Relaxed structures: Ti3Si on amorphous Al2O3

The learned potential PET-MAD made the oxide and the electrode by melting and quenching. DFT then relaxed the atoms toward forces of 0.1 eV/Å.

A periodic stack of oxide and electrode (Al58O87Si18Ti54), relaxed in r2SCAN:
217
Lattice="10.5 0 0 0 10.5 0 0 0 26.8854" pbc="T T T"
O 8.539 2.428 0.196
O 8.677 5.787 0.209
O 0.437 6.782 0.247
O 4.048 10.281 0.231
Al 1.32 3.059 0.294
O 3.117 2.654 0.481
O 8.429 8.317 0.487
Al 8.044 10.133 0.51
Al 4.382 1.4 0.561
O 6.089 6.641 0.562
O 10.445 4.075 0.838
O 1.505 9.464 1.043
Al 4.677 5.738 1.122
O 0.807 1.549 1.331
O 3.033 6.287 1.443
Al 7.014 7.814 1.433
Al 10.046 5.645 1.494
O 6.468 9.418 1.514
O 8.061 0.636 2.018
Al 8.501 2.343 1.96
O 5.29 1.452 2.077
O 7.19 3.46 2.495
O 5.231 5.101 2.637
Al 6.402 0.118 2.789
O 0.649 6.203 2.806
Al 1.629 9.551 2.765
O 8.874 5.512 2.927
O 6.926 7.099 3.046
Al 0.62 1.375 3.082
Al 7.123 5.208 3.059
Al 2.324 6.463 3.06
O 9.742 2.564 3.204
Al 5.794 2.645 3.277
O 0 10.132 3.316
O 2.314 0.532 3.446
O 2.323 8.154 3.677
Al 9.969 6.218 4.138
O 5.67 9.46 4.131
O 6.636 1.336 4.171
O 2.782 5.284 4.279
O 4.622 3.304 4.424
Al 4.66 5.104 4.377
Al 6.129 7.762 4.457
O 6.661 4.908 4.749
O 0.92 2.032 4.875
Al 10.031 3.11 4.874
O 4.73 6.82 4.908
O 9.959 7.759 4.885
Al 10.104 9.485 4.915
Al 2.126 0.819 5.231
O 10.495 4.842 5.205
Al 2.35 8.38 5.48
O 3.827 1.027 5.724
O 8.531 2.767 5.732
O 1.275 9.766 5.661
Al 4.959 10.15 5.654
O 8.72 10.298 5.668
Al 7.395 1.306 5.776
Al 1.915 5.082 5.916
O 7.054 7.715 5.995
Al 4.4 2.686 6.108
Al 7.232 3.973 6.12
O 3.899 8.863 6.223
O 2.395 6.849 6.382
O 6.153 2.638 6.498
O 3.043 3.777 6.527
O 6.418 10.468 6.574
Al 7.689 9.227 6.672
Al 4.218 7.09 6.833
O 5.192 5.515 7.045
O 7.941 5.125 7.243
Al 6.728 6.485 7.455
Ti 10.047 5.043 7.6
Ti 1.892 3.729 8.248
O 8.33 8.902 8.257
Si 1.575 1.184 8.597
Ti 1.634 6.577 8.566
Ti 4.476 4.594 8.787
Si 3.903 1.995 9.231
Ti 9.495 7.537 9.217
Ti 9.877 2.581 9.403
Ti 7.925 4.956 9.464
Si 4.004 7.127 9.529
Ti 3.091 9.693 9.54
Ti 6.444 7.971 9.664
Ti 8.127 10.124 9.746
Si 5.554 10.427 9.948
Ti 0 5.192 10.259
Ti 6.583 2.378 10.472
Ti 0.53 10.463 10.567
Ti 1.776 2.703 10.841
Ti 5.761 5.563 11.026
Ti 2.746 5.472 11.102
Si 4.267 3.483 11.26
Ti 0.981 7.694 11.277
Si 8.805 1.252 11.4
Ti 8.163 6.879 11.514
Ti 3.926 0.956 11.682
Ti 4.248 8.527 11.718
Ti 8.732 3.844 11.867
Ti 9.397 9.403 12.421
Ti 6.624 10.404 12.373
Si 0.869 4.4 12.683
Ti 1.962 9.867 12.929
Ti 0.238 1.755 12.983
Ti 5.75 2.76 13.112
Ti 4.39 5.603 13.419
Ti 6.257 7.785 13.444
Si 7.145 5.211 13.47
Ti 9.663 6.258 13.486
Ti 2.921 2.982 13.56
Ti 8.18 1.89 13.775
Ti 1.897 6.448 14.134
Ti 4.445 0.33 14.154
Si 3.796 8.219 14.211
Ti 8.037 9.504 14.772
Si 1.578 0.955 15.033
Ti 0.27 8.735 14.964
Ti 5.646 4.021 15.337
Ti 0.666 3.472 15.365
Ti 8.447 4.008 15.634
Ti 7.785 6.848 15.644
Si 3.067 4.656 15.742
Ti 6.59 1.363 15.798
Ti 9.431 0.97 16.029
Si 10.325 6.228 15.955
Ti 5.546 9.126 15.971
Ti 3.578 2.115 16.184
Ti 4.689 6.649 16.173
Ti 2.719 9.443 16.193
Si 6.699 5.255 17.233
Ti 2.032 6.7 17.304
Si 7.651 10.032 17.3
Ti 9.761 8.317 17.546
Ti 1.077 0.888 17.617
Si 9.897 2.926 17.712
Ti 4.524 4.067 17.822
Ti 4.971 0.504 17.965
Ti 1.649 4.163 18.028
Ti 9.076 5.449 18.021
Ti 7.273 2.798 18.076
Si 4.114 8.301 18.097
Ti 6.587 7.775 18.185
Si 1.633 8.992 18.469
Si 2.951 2.113 18.678
O 1.957 5.752 19.307
O 9.366 7.101 19.435
O 6.096 1.426 19.622
O 7.892 4.161 19.764
O 4.938 4.212 19.982
Al 0.594 6.747 20.009
O 6.644 6.615 20.118
Al 4.702 2.389 20.235
O 7.107 8.935 20.164
Al 3.374 5.196 20.3
Al 9.487 3.723 20.408
Al 6.508 4.9 20.547
Al 8.117 7.566 20.628
Al 6.58 0.036 20.68
Al 5.367 7.983 20.822
O 0.005 5.12 20.986
O 3.89 6.782 21.091
O 4.947 9.783 21.208
O 1.125 7.62 21.469
O 2.658 4.326 21.699
O 9.157 2.944 21.877
O 7.432 0.66 21.967
O 4.431 2.03 21.974
O 6.18 4.736 22.218
O 8.84 7.447 22.208
Al 4.131 0.223 22.426
Al 1 4.715 22.417
Al 2.646 7.091 22.433
O 6.197 7.631 22.451
Al 2.806 2.719 22.729
O 2.483 0.792 22.849
Al 8.188 1.905 22.835
Al 10.451 7.534 23.04
Al 5.628 6.067 23.115
O 1.14 3.144 23.193
O 2.976 8.694 23.349
O 1.22 6.212 23.37
O 0.156 9.298 23.532
Al 7.703 7.639 23.647
O 3.97 6.368 23.66
Al 1.763 9.97 23.772
O 5.047 0.393 23.932
O 9.455 1.246 23.952
Al 5.231 2.151 24.108
O 6.969 2.331 24.113
O 3.759 3.139 24.205
O 7.733 9.352 24.195
Al 0.001 2.623 24.424
O 6.762 6.319 24.5
Al 9.331 10.08 24.517
O 9.347 7.379 24.62
Al 3.947 7.808 24.64
O 9.663 4.026 24.877
Al 6.197 9.943 24.92
O 5.335 8.52 25.242
O 1.796 10.129 25.509
O 0.868 2.005 25.812
Al 3.677 3.646 25.94
O 5.208 2.278 26.043
Al 7.075 2.286 25.972
Al 6.429 5.581 26.04
O 2.87 7.626 26.03
O 7.171 4.064 26.091
O 7.002 0.437 26.158
O 2.115 4.56 26.224
Al 9.417 7.233 26.348
O 9.617 10.253 26.297
Al 8.972 4.102 26.438
O 4.704 5.014 26.392
Al 2.04 6.225 26.742
Al 2.762 9.28 26.723
Al 0.697 0.438 26.779

A periodic stack of oxide and electrode (Al58O87Si18Ti54), relaxed in r2SCAN:
217
Lattice="10.5 0 0 0 10.5 0 0 0 26.8178" pbc="T T T"
O 10.015 0.767 0.067
O 2.568 1.517 0.426
O 7.199 2.242 0.448
O 6.899 7.313 0.51
O 2.256 9.624 0.467
Al 2.209 7.769 0.634
O 4.119 7.795 0.819
Al 8.36 0.956 0.911
Al 0.436 9.813 0.861
O 0.421 2.972 1.337
O 5.178 3.438 1.257
Al 7.002 3.956 1.277
Al 1.511 4.489 1.428
O 0.541 8.123 1.533
O 2.231 6.235 1.562
Al 2.667 0.465 1.859
O 10.447 5.202 2.102
Al 7.202 7.047 2.289
O 0.977 0.239 2.429
O 6.65 5.403 2.376
O 8.79 0.534 2.525
Al 9.796 3.606 2.534
Al 4.484 8.2 2.487
O 8.065 3.515 2.617
Al 10.482 6.879 2.635
Al 4.195 3.309 2.742
O 3.694 9.71 2.844
O 2.685 4.238 2.879
O 6.187 8.372 2.924
O 3.607 1.659 3.002
O 8.784 7.164 3.087
Al 2.618 5.973 3.263
Al 10.193 0.851 3.515
O 4.112 6.807 3.544
O 10.189 2.618 3.941
Al 7.114 4.432 4.041
O 1.169 6.7 3.979
Al 4.168 0.406 4.091
O 5.209 3.788 4.135
O 5.923 0.39 4.409
Al 6.373 9.188 4.537
O 9.018 5.05 4.833
O 6.765 6.106 4.878
Al 8.509 6.84 4.95
Al 5.082 6.623 5.078
O 7.854 8.602 5.114
O 10.228 0.178 5.195
O 7.601 2.979 5.21
Al 9.361 3.381 5.361
O 5.082 8.371 5.446
O 3.389 0.082 5.606
Al 6.651 1.551 5.673
Al 4.365 3.719 5.8
Al 0.983 6.971 5.753
O 9.88 7.69 5.881
O 4.169 5.457 5.996
Al 9.024 9.552 6.024
O 2.496 7.788 6.135
O 5.132 2.199 6.324
O 7.728 0.424 6.473
O 2.841 3.015 6.47
O 1.302 5.409 6.501
O 0.006 2.712 6.59
Al 3.727 8.994 6.551
Al 0.263 0.919 6.81
Al 3.5 1.337 6.956
Al 1.379 3.816 7.298
O 1.83 0.769 7.593
Ti 2.967 6.261 7.596
O 9.743 10.114 7.617
Si 4.996 10.222 8.381
Ti 7.915 0.486 8.552
Si 5.113 5.792 8.995
Ti 9.669 8.647 9.046
Si 1.658 7.833 9.106
Ti 7.829 5.497 9.239
Si 8.327 3.013 9.256
Ti 2.223 0.027 9.444
Ti 6.757 8.199 9.428
Ti 4.057 8.172 9.563
Ti 3.03 4.388 9.776
Ti 0.547 5.606 9.769
Ti 0.474 2.745 10.14
Ti 5.843 3.353 10.364
Si 10.276 0.358 10.601
Ti 5.261 0.271 10.787
Si 3.19 2.087 10.781
Ti 8.064 9.716 11.01
Ti 6.005 5.967 11.333
Ti 8.59 7.139 11.301
Ti 0.744 8.649 11.316
Ti 2.833 6.542 11.389
Ti 7.867 1.777 11.46
Ti 8.914 4.445 11.502
Si 3.348 9.166 11.802
Ti 1.649 3.917 12.184
Ti 5.958 8.47 12.178
Si 0.416 6.222 12.322
Si 4.116 4.482 12.405
Ti 1.889 0.76 12.64
Si 10.146 2.458 12.697
Ti 4.958 1.948 12.788
Ti 9.618 10.455 13.098
Si 6.903 0.196 13.349
Ti 6.441 4.184 13.464
Ti 4.376 6.937 13.632
Ti 1.911 8.121 13.65
Si 7.196 6.602 13.661
Ti 9.54 7.775 14.065
Ti 9.673 4.844 14.178
Ti 4.37 9.768 14.161
Ti 8.043 2.57 14.251
Ti 2.058 5.446 14.437
Ti 3.65 2.984 14.818
Ti 0.36 2.366 15.204
Ti 7.008 8.768 15.272
Ti 0.7 9.847 15.281
Ti 8.798 0.478 15.531
Ti 5.903 1.159 15.547
Ti 5.534 6.358 15.914
Ti 7.997 5.632 16.019
Ti 2.971 7.72 15.999
Si 5.972 3.75 16.068
Ti 2.941 0.353 16.28
Ti 0.222 6.735 16.287
Ti 3.411 4.833 16.836
Si 9.394 8.917 16.955
Ti 4.982 9.437 17.041
Si 2.129 2.614 17.113
Ti 8.357 2.873 17.119
Ti 10.471 0.902 17.632
Ti 4.641 2.181 17.602
Ti 7.483 0.21 17.687
Ti 7.097 7.498 17.964
Ti 1.535 8.874 18.01
Si 4.352 7.068 18.106
Ti 0.33 4.2 18.168
Si 1.828 6.357 18.266
Ti 5.827 4.886 18.388
Si 8.454 5.214 18.552
Ti 9.947 7.292 18.925
Al 3.401 0.347 19.403
O 4.893 1.726 19.63
O 7.345 0.149 19.658
O 8.024 8.078 19.748
O 2.063 9.691 19.719
Al 9.158 2.296 19.931
O 0.16 3.32 20.007
O 10.029 0.606 20.081
O 5.066 4.265 20.202
Al 8.719 9.681 20.262
Al 5.935 0.62 20.542
O 2.581 1.692 20.474
O 4.677 9.871 20.503
Al 3.999 2.905 20.677
Al 7.665 6.633 20.739
Al 0.778 10.046 20.782
O 10.231 8.606 20.914
O 5.795 6.925 21.046
Al 1.447 2.902 21.053
O 2.666 4.139 21.336
Al 4.815 8.358 21.393
O 7.38 4.979 21.522
Al 5.652 5.243 21.483
O 8.655 2.385 21.825
O 8.479 9.947 22.027
O 6.337 1.225 22.112
O 8.193 7.255 22.355
O 4.303 2.679 22.509
Al 8.372 3.991 22.531
O 3.389 8.323 22.492
O 1.204 10.263 22.512
Al 9.42 8.499 22.633
O 0.95 2.546 22.744
Al 7.987 0.92 22.898
Al 3.453 4.163 22.901
O 5.78 8.771 22.88
O 4.925 5.14 23.093
Al 1.907 8.799 23.282
O 9.779 4.67 23.368
O 0.412 7.897 23.549
Al 0.661 1.041 23.626
Al 5.361 1.71 23.607
Al 7.09 7.865 23.628
Al 0.701 3.851 23.908
Al 4.362 9.215 23.925
O 9.491 0.716 24.068
O 7.493 4.027 24.105
O 2.279 4.661 24.107
O 4.248 0.471 24.196
O 6.852 0.885 24.42
O 8.439 8.746 24.365
Al 5.853 4.786 24.638
O 6.72 6.521 24.804
O 2.739 9.205 24.772
O 1.59 1.265 25.073
O 5.232 3.095 25.084
Al 8.959 4.392 25.15
Al 0.207 7.444 25.27
O 10.389 3.334 25.416
O 5.451 8.77 25.367
Al 9.137 10.083 25.451
O 9.482 6.201 25.579
Al 2.776 5.361 25.715
O 4.526 5.775 25.742
Al 6.23 10.352 25.737
Al 3.006 0.323 25.805
O 1.788 6.867 25.898
O 10.38 8.968 26.071
Al 7.867 6.457 26.174
Al 5.28 7.31 26.381
O 4.921 0.649 26.635
Al 0.999 2.282 26.588
O 7.74 4.736 26.603
O 7.744 10.162 26.626
Al 5.447 2.324 26.705
O 2.14 4.081 26.673

A periodic stack of oxide and electrode (Al58O87Si18Ti54), relaxed in r2SCAN:
217
Lattice="10.5 0 0 0 10.5 0 0 0 27.2913" pbc="T T T"
O 0.864 0.417 0.142
O 8.422 8.267 0.159
O 6.226 0.015 0.252
O 8.429 1.773 0.26
O 5.847 7.32 0.493
Al 6.648 5.794 0.748
Al 6.734 8.805 0.69
Al 9.962 1.171 0.835
Al 9.571 7.068 0.82
Al 2.26 1.285 1.289
Al 3.578 5.932 1.3
O 5.133 4.912 1.388
Al 2.095 8.634 1.432
Al 7.262 0.797 1.62
O 0.601 7.551 1.724
O 8.18 6.216 1.767
O 6.224 2.191 1.916
O 0.677 1.925 2.035
O 3.267 2.609 2.075
O 9.034 0.447 2.168
O 3.329 7.555 2.24
Al 4.951 3.277 2.28
O 6.917 9.506 2.343
O 2.366 10.223 2.283
O 2.379 5.131 2.412
Al 1.202 6.322 3.018
Al 10.104 1.241 3.315
Al 2.636 3.465 3.535
O 10.216 5.53 3.465
Al 8.519 6.034 3.478
O 4.399 3.957 3.879
Al 2.242 0.14 4.048
Al 7.008 8.934 4.004
O 9.376 2.488 4.112
Al 3.604 7.778 4.1
O 1.711 7.375 4.338
O 0.458 0.08 4.383
O 8.082 7.474 4.355
O 5.434 8.161 4.398
O 2.872 1.721 4.491
Al 9.98 4.015 4.56
O 8.216 4.747 4.59
O 1.43 4.012 4.728
O 3.16 9.397 4.877
O 7.998 10.19 4.885
O 5.734 1.252 5.205
O 3.913 6.449 5.324
Al 4.593 4.797 5.418
Al 9.67 10.084 5.55
Al 4.199 1.785 5.739
Al 7.291 1.103 5.945
O 9.963 8.357 5.929
O 6.085 5.524 6.008
Al 5.457 7.285 6.026
Al 1.09 7.581 6.002
Al 7.584 4.577 6.218
Al 8.482 7.391 6.187
O 10.06 3.828 6.366
O 4.298 3.425 6.488
O 7.627 2.835 6.584
Al 1.308 4.228 6.566
O 6.968 8.102 6.612
O 9.329 0.86 6.703
Al 3.324 9.47 6.666
O 1.092 6.046 6.832
O 3.581 0.655 7.004
O 8.471 5.877 7.151
O 4.608 8.409 7.247
O 1.821 8.709 7.152
Al 9.292 2.583 7.41
O 6.976 0.224 7.534
Al 6.635 9.009 8.119
Ti 4.161 3.631 8.497
Ti 2.321 5.764 8.599
Ti 10.134 5.821 8.639
Ti 8.859 0.212 8.725
Ti 3.295 1.024 8.931
Ti 6.274 1.392 8.995
Ti 1.095 8.761 9.122
Ti 1.478 3.221 9.165
Ti 4.228 8.373 9.323
Ti 7.768 5.868 9.351
Si 9.066 8.217 9.397
Si 0.8 0.816 9.643
Si 6.43 3.663 9.981
Ti 9.13 2.745 10.215
Ti 5.152 5.924 10.468
Si 4.972 0.081 10.671
Ti 6.868 8.795 10.719
Si 2.97 4.512 10.78
Ti 0.303 4.742 11.044
Ti 2.353 6.993 10.983
Ti 9.521 10.271 11.131
Ti 2.515 9.927 11.266
Ti 4.434 2.502 11.426
Ti 9.121 6.798 11.671
Ti 7.121 1.364 11.764
Ti 1.439 2.241 11.824
Si 4.518 7.979 11.878
Si 0.591 8.417 12.074
Ti 7.227 4.432 12.275
Ti 9.467 2.925 13.057
Ti 4.529 5.6 13.092
Ti 6.802 7.07 13.12
Si 2.704 3.969 13.206
Ti 7.984 9.609 13.188
Ti 5.253 10.039 13.227
Ti 0.955 5.92 13.32
Ti 0.269 0.227 13.407
Si 2.8 0.585 13.64
Ti 2.43 8.421 13.797
Si 8.905 5.523 14.039
Ti 9.865 8.049 14.285
Ti 4.552 2.581 14.392
Si 4.691 7.734 14.736
Ti 6.968 1.056 14.777
Ti 1.559 2.58 14.971
Ti 7.413 3.531 15.015
Si 9.687 1.647 15.339
Ti 3.074 5.626 15.367
Ti 6.842 8.761 15.435
Ti 6.077 5.689 15.577
Ti 4.204 10.28 15.761
Ti 1.24 10.275 15.938
Ti 10.075 4.031 16.215
Ti 0.702 6.503 16.154
Ti 8.997 9.813 16.231
Si 2.631 8.169 16.375
Ti 8.559 6.669 16.51
Si 2.973 1.72 17.015
Ti 5.467 2.901 16.996
Si 6.299 0.073 17.214
Ti 8.174 1.845 17.306
Ti 5.034 8.006 17.447
Si 7.879 4.321 17.51
Si 4.397 5.337 17.556
Ti 0.382 1.701 17.698
Ti 2.151 4.085 17.744
Ti 0.285 8.503 18.048
Si 7.594 8.485 18.022
Ti 2.9 9.837 18.217
Ti 2.456 6.861 18.536
Ti 6.544 6.077 18.567
Ti 10.305 5.67 18.677
O 9.103 1.237 18.988
O 1.848 5.184 19.492
Al 8.499 10.012 19.721
O 10.228 9.427 19.944
Al 7.925 2.253 20.046
O 2.808 10.292 20.28
O 6.83 6.095 20.465
Al 3.573 8.552 20.544
O 1.197 1.702 20.609
O 9.549 5.866 20.642
Al 1.025 10.387 20.609
O 6.756 3.495 20.748
Al 9.867 7.682 20.713
O 5.396 8.904 20.741
O 7.473 0.614 20.758
O 4.865 1.348 20.764
Al 3.066 1.551 20.929
O 9.155 3.264 20.878
O 3.491 3.336 20.957
Al 8.049 4.822 20.994
Al 6.68 7.708 21.127
O 8.253 8.479 21.053
Al 2.567 4.847 21.168
Al 5.888 0.032 21.28
Al 5.22 3.002 21.365
Al 0.225 2.897 21.527
O 0.969 4.47 21.931
O 3.67 5.652 22.248
O 3.106 8.242 22.289
O 0.831 9.986 22.298
O 0.235 7.364 22.362
Al 10.215 5.654 22.598
O 2.932 1.219 22.726
O 8.346 5.331 22.724
O 6.083 7.277 22.799
O 5.478 10.328 22.97
O 0.195 2.211 23.143
O 5.539 2.567 23.063
Al 4.244 7.058 23.06
Al 1.493 8.426 23.197
Al 1.375 0.729 23.493
Al 4.441 1.21 23.666
Al 7.112 6.136 23.748
O 10.485 5.094 24.368
O 1.916 9.706 24.441
O 5.977 5.067 24.466
Al 5.551 9.339 24.462
Al 5.436 3.475 24.589
Al 0.205 3.144 24.699
O 1.863 7.038 24.703
O 4.415 7.915 24.706
O 3.859 2.735 24.794
O 8.272 6.711 24.991
O 4.689 0.236 25.193
O 1.223 1.531 25.161
O 7.065 9.126 25.181
O 9.102 3.405 25.483
Al 8.541 8.415 25.626
O 10.085 9.143 25.55
Al 9.047 5.251 25.694
Al 1.275 5.678 25.751
Al 2.561 2.459 25.866
O 1.517 3.887 25.883
Al 3.078 7.647 25.85
O 6.155 2.52 26.003
Al 1.081 9.877 25.992
Al 5.149 1.098 26.635
Al 7.753 3.029 26.575
O 10.257 6.024 26.813
O 7.619 4.782 26.93
O 2.877 6.197 26.942
O 2.331 8.837 26.973
O 3.392 1.509 27.142

A periodic stack of oxide and electrode (Al58O87Si18Ti54), relaxed in r2SCAN:
217
Lattice="10.5 0 0 0 10.5 0 0 0 26.9107" pbc="T T T"
Al 2.266 4.133 0.097
O 8.034 3.006 0.234
O 9.075 5.67 0.237
O 8.351 0.264 0.366
Al 4.895 5.26 0.441
O 5.355 3.486 0.646
O 3.802 8.168 0.594
O 6.055 6.558 0.88
Al 7.864 6.913 0.858
O 3.27 5.147 1.134
O 0.882 6.615 1.241
Al 5.609 8.328 1.239
O 4.391 0.821 1.334
Al 2.748 0.145 1.532
Al 0.562 2.271 1.493
O 1.19 3.878 1.529
Al 2.381 7.618 1.521
Al 6.836 3.17 1.587
O 7.442 8.586 1.637
Al 8.254 0.656 2.034
O 6.736 1.509 2.331
O 9.65 1.718 2.313
O 2.021 9.236 2.317
O 1.852 1.397 2.366
O 8.588 6.667 2.522
Al 2.18 5.009 2.659
Al 10.307 6.486 2.666
O 6.84 4.388 2.756
O 5.235 9.193 2.816
Al 5.322 0.504 2.887
O 2.817 6.734 2.992
Al 8.514 8.429 3.192
O 10.316 8.121 3.384
O 8.607 10.245 3.476
O 3.048 3.84 3.681
O 0.685 5.414 3.741
O 4.065 1.246 3.903
O 5.354 6.803 3.918
Al 1.185 9.044 3.935
Al 10.084 1.173 3.951
Al 2.484 2.181 3.964
Al 6.343 5.343 4.078
O 0.788 2.408 4.494
Al 5.891 8.562 4.488
Al 3.617 7.1 4.555
O 6.129 0.004 4.704
O 7.637 8.077 4.76
O 0.394 10.34 4.831
O 8.865 2.004 4.881
O 2.408 8.432 5.008
O 5.381 4.323 5.248
Al 7.605 0.851 5.333
Al 3.653 4.162 5.349
O 7.572 5.406 5.412
Al 4.85 1.258 5.542
Al 0.98 5.693 5.493
O 2.84 5.743 5.496
O 4.692 8.123 5.819
O 3.329 2.496 5.918
Al 8.41 6.878 5.911
Al 10.114 2.947 5.95
O 10.186 6.772 6.03
O 6.408 2.047 6.134
Al 6.815 3.91 6.355
O 3.942 0.158 6.503
O 0.703 4.296 6.517
Al 3.135 9.07 6.577
Al 10.446 10.464 6.642
O 8.512 0.098 6.651
O 8.522 3.384 6.927
O 0.215 1.698 7.041
O 1.736 10.176 7.194
Al 2.767 1.289 7.398
Ti 4.952 7.211 7.703
O 8.337 7.284 7.663
Al 10.214 7.079 8.103
Ti 8.557 9.276 8.206
Ti 7.648 1.63 8.267
Si 2.527 7.22 8.333
Ti 1.349 4.71 8.501
Ti 8.436 4.453 8.561
Si 6.022 9.396 8.579
Si 5.857 4.883 8.665
Ti 0.451 2.236 8.927
Ti 0.862 9.386 8.855
Si 5.081 0.894 9.236
Ti 7.003 7.308 9.578
Si 9.459 0.466 9.842
Ti 3.247 2.59 9.789
Ti 3.628 5.469 9.913
Ti 4.121 8.611 10.129
Ti 6.087 2.868 10.481
Ti 1.548 7.386 10.639
Ti 8.809 2.938 10.692
Si 7.422 5.111 10.722
Ti 9.999 5.565 10.652
Ti 7.113 10.401 10.735
Ti 1.401 0.358 10.902
Ti 9.647 8.797 11.025
Ti 1.308 3.505 11.3
Ti 4.453 0.715 11.702
Ti 5.324 6.232 11.904
Ti 7.947 7.024 12.348
Ti 9.659 1.19 12.407
Ti 4.32 3.54 12.524
Ti 5.692 8.835 12.632
Ti 2.782 8.96 12.63
Ti 2.67 6.138 12.826
Si 0.179 7.117 12.773
Ti 7.031 4.118 12.958
Ti 2.189 1.189 13.101
Si 8.173 9.7 13.203
Ti 10.161 4.655 13.348
Ti 6.546 1.243 13.435
Ti 0.342 9.635 13.607
Si 2.128 3.819 13.773
Si 8.621 2.692 14.176
Si 4.45 10.372 14.271
Ti 6.372 6.355 14.561
Ti 9.084 7.654 14.796
Ti 0.522 2.132 14.914
Ti 3.964 7.816 14.992
Ti 3.683 2.26 15.141
Ti 4.169 5.005 15.069
Ti 1.363 7.233 15.086
Ti 6.626 8.989 15.384
Ti 6.341 3.103 15.475
Ti 8.766 0.515 15.599
Ti 2.245 10.383 15.654
Ti 8.815 4.703 15.846
Ti 1.238 4.524 16.021
Si 0.08 9.121 16.312
Ti 5.85 0.888 16.492
Si 7.693 6.947 16.809
Si 6.327 4.982 16.997
Si 2.868 6.195 17.036
Si 4.425 9.408 16.977
Si 9.836 2.684 17.096
Si 1.889 2.375 17.158
Ti 10.281 6.757 17.288
Ti 5.173 7.1 17.375
Ti 4.07 3.776 17.457
Ti 8.291 9.237 17.505
Ti 2.172 8.587 17.888
Ti 0.369 0.482 17.998
Ti 3.254 0.657 18.236
Ti 7.608 3.074 18.233
Al 9.989 4.38 18.967
O 10.483 6.101 19.028
O 8.27 4.621 19.455
O 0.239 0.633 19.987
O 3.181 0.673 20.2
O 8.073 2.136 20.328
O 1.87 8.293 20.282
Al 0.253 7.11 20.446
Al 1.662 10.103 20.36
O 0.167 3.449 20.472
Al 9.762 1.88 20.712
O 9.677 8.474 20.67
Al 7.894 5.65 20.849
O 5.2 2.801 20.867
O 1.637 5.961 20.998
Al 3.732 1.92 21.248
O 7.025 7.247 21.151
Al 6.893 2.834 21.382
Al 1.362 4.317 21.492
O 9.528 5.99 21.516
O 2.942 3.49 21.572
O 6.707 4.591 21.64
Al 2.71 7.235 21.612
O 4.258 6.072 21.73
Al 4.703 4.353 21.768
Al 8.357 8.389 21.783
O 4.118 8.491 22.03
Al 5.519 7.306 22.135
O 1.865 10.366 22.228
O 7.51 9.795 22.306
O 9.706 1.245 22.474
O 4.224 1.07 22.792
Al 3.529 9.929 22.87
O 6.905 1.983 22.96
O 0.65 4.628 23.079
O 1.355 7.498 23.056
Al 8.076 0.649 23.164
Al 10.277 6.336 23.153
Al 0.713 0.745 23.264
O 8.883 7.633 23.324
O 5 3.862 23.502
O 6.128 6.832 23.738
Al 5.323 2.109 23.82
O 1.322 2.128 24.244
Al 0.453 3.691 24.522
Al 5.552 5.276 24.498
Al 1.515 8.558 24.52
O 3.308 9.17 24.493
Al 7.917 6.827 24.595
O 0.825 10.222 24.68
O 9.599 5.849 24.786
O 8.178 0.413 24.928
O 9.36 3.1 25.068
O 7.167 5.175 25.216
O 5.169 1.526 25.417
O 4.369 5.363 25.716
Al 1.598 1.125 25.775
O 1.096 4.697 25.865
O 1.077 7.635 25.866
Al 8.517 4.388 26.001
O 7.953 7.899 26.053
Al 3.983 9.342 26.143
Al 8.921 1.644 26.179
Al 7.514 9.645 26.173
Al 0.177 6.235 26.356
O 5.743 9.381 26.542
O 2.788 2.508 26.556
O 2.613 10.427 26.674
O 0.208 1.605 26.787
Al 4.49 2.061 26.906
